Relaxed point defects in CNbTa (P21/m)

Each is one defect in a periodic cell, named by the atoms that it adds and removes. Nearby atoms may have rearranged, and its site needn't be the most stable one. Unless it was free, the lattice is the bulk crystal's, which may come from another functional.

One C vacancy (C15Nb16Ta16), relaxed in r2SCAN:
47
Lattice="-5.4079 -6.2452 4.9571 5.4079 -6.2452 -4.9571 5.4075 6.2452 4.9662" pbc="T T T"
Ta 4.96 -5.465 -1.251
Ta 4.963 -2.343 -1.256
Nb 2.25 -7.017 -1.236
Nb 2.25 -3.912 -1.236
C 1.334 -8.589 0.008
C 4.075 -7.022 0.001
C 1.33 -5.465 0.008
C 4.075 -3.907 0.001
C 1.334 -2.34 0.008
C 6.741 -2.348 0.013
C 4.072 -0.781 0.001
C 9.484 -0.78 0
Nb 3.147 -8.602 1.239
Nb 3.147 -2.327 1.239
Nb 8.584 0.781 1.243
Ta 0.429 -10.114 1.292
Ta 0.443 -7.018 1.253
Nb 3.159 -5.465 1.263
Ta 0.443 -3.911 1.253
Ta 5.854 -3.905 1.261
Nb 8.557 -2.344 1.256
Ta 0.429 -0.816 1.292
Ta 5.86 -0.782 1.262
Nb 3.175 0.781 1.265
Nb -3.137 -7.063 3.682
Nb 2.249 -7.027 3.72
Ta -0.464 -5.465 3.713
Ta 4.943 -5.465 3.686
Nb -3.137 -3.867 3.682
Nb 2.249 -3.902 3.72
Ta 4.968 -2.356 3.717
Ta -0.445 -2.34 3.701
Nb 2.246 -0.779 3.72
Ta 4.951 0.781 3.692
Nb 2.246 2.34 3.72
Ta 4.968 3.917 3.717
C 1.335 -5.465 4.969
C -1.336 -3.903 4.958
C 4.076 -3.904 4.957
C 1.333 -2.336 4.97
C 4.068 -0.777 4.955
C 1.331 0.781 4.969
C 4.068 2.338 4.955
Ta 0.453 -3.902 6.219
Nb 3.149 -2.34 6.213
Ta 0.446 -0.779 6.218
Nb 3.15 0.781 6.208
